Relaxed structures: AlN/GaN on Al0.35Ga0.65N(0001)

Each layer is strained to the substrate's lattice, and an alloy is one quasirandom cell.

Bulk GaN, strained in its (0001) plane (GaN), relaxed in r2SCAN+rVV10:
{"group": "P6_3mc", "cell": {"a": 3.154, "c": 5.202}, "sites": [["Ga", "2b", "1/3", "2/3", 0.2502], ["N", "2b", "1/3", "2/3", 0.6248]]}

A superlattice of the two layers (6 Al, 6 Ga and 12 N atoms), relaxed in r2SCAN:
24
Lattice="3.154 0 0 -1.577 2.7314 0 0 0 30.3701" pbc="T T T"
N 1.577 0.91 0.647
Al 0 1.821 1.211
N 0 1.821 3.101
Al 1.577 0.91 3.675
N 1.577 0.91 5.564
Al 0 1.821 6.137
N 0 1.821 8.025
Al 1.577 0.91 8.598
N 1.577 0.91 10.487
Al 0 1.821 11.059
N 0 1.821 12.948
Al 1.577 0.91 13.519
N 1.577 0.91 15.41
Ga 0 1.821 16.061
N 0 1.821 18.019
Ga 1.577 0.91 18.659
N 1.577 0.911 20.618
Ga 0 1.821 21.257
N 0 1.821 23.215
Ga 1.577 0.911 23.853
N 1.577 0.91 25.812
Ga 0 1.821 26.45
N 0 1.821 28.409
Ga 1.577 0.91 29.052
